Relaxed structures: Mn6Ga5

In Mn6Ga5, one Ga atom in 20 (next to 9 Mn) was replaced by Al or Ge. All runs used one cell of 44 atoms, in which the atoms and the lattice relaxed.

Mn6Ga5 (P63/mmc), spin-polarized, relaxed in PBEsol:
{"group": "P6_3/mmc", "cell": {"a": 8.067, "c": 4.982}, "sites": [["Ga", "2a", 0, 0, 0], ["Ga", "2d", "1/3", "2/3", 0.75], ["Ga", "6h", 0.2043, 0.4086, 0.25], ["Mn", "6g", 0, 0.5, 0], ["Mn", "6h", 0.1575, 0.3149, 0.75]]}

Al substituting for Ga (next to 9 Mn) in Mn6Ga5 (P63/mmc), 1 in 20, spin-polarized, relaxed in PBEsol:
{"group": "P-6m2", "cell": {"a": 8.074, "c": 9.948}, "sites": [["Al", "1a", 0, 0, 0], ["Ga", "1b", 0, 0, 0.5], ["Ga", "2h", "1/3", "2/3", 0.2508], ["Ga", "2i", "2/3", "1/3", 0.1254], ["Ga", "2i", "2/3", "1/3", 0.3752], ["Ga", "3j", 0.075, 0.5375, 0], ["Ga", "3k", 0.0752, 0.5376, 0.5], ["Ga", "6n", 0.2567, 0.1284, 0.2489], ["Mn", "3j", 0.3527, 0.1764, 0], ["Mn", "3k", 0.3512, 0.1756, 0.5], ["Mn", "6n", 0.1666, 0.3332, 0.375], ["Mn", "6n", 0.1671, 0.3343, 0.1249], ["Mn", "6n", 0.5092, 0.0184, 0.2502]]}

Ge substituting for Ga (next to 9 Mn) in Mn6Ga5 (P63/mmc), 1 in 20, spin-polarized, relaxed in PBEsol:
{"group": "P-6m2", "cell": {"a": 8.057, "c": 9.994}, "sites": [["Ga", "1b", 0, 0, 0.5], ["Ga", "2h", "1/3", "2/3", 0.2496], ["Ga", "2i", "2/3", "1/3", 0.1242], ["Ga", "2i", "2/3", "1/3", 0.3747], ["Ga", "3j", 0.0755, 0.5378, 0], ["Ga", "3k", 0.0756, 0.5378, 0.5], ["Ga", "6n", 0.2597, 0.1299, 0.2517], ["Ge", "1a", 0, 0, 0], ["Mn", "3j", 0.3488, 0.1744, 0], ["Mn", "3k", 0.352, 0.176, 0.5], ["Mn", "6n", 0.1657, 0.3313, 0.1251], ["Mn", "6n", 0.1668, 0.3335, 0.375], ["Mn", "6n", 0.509, 0.018, 0.25]]}
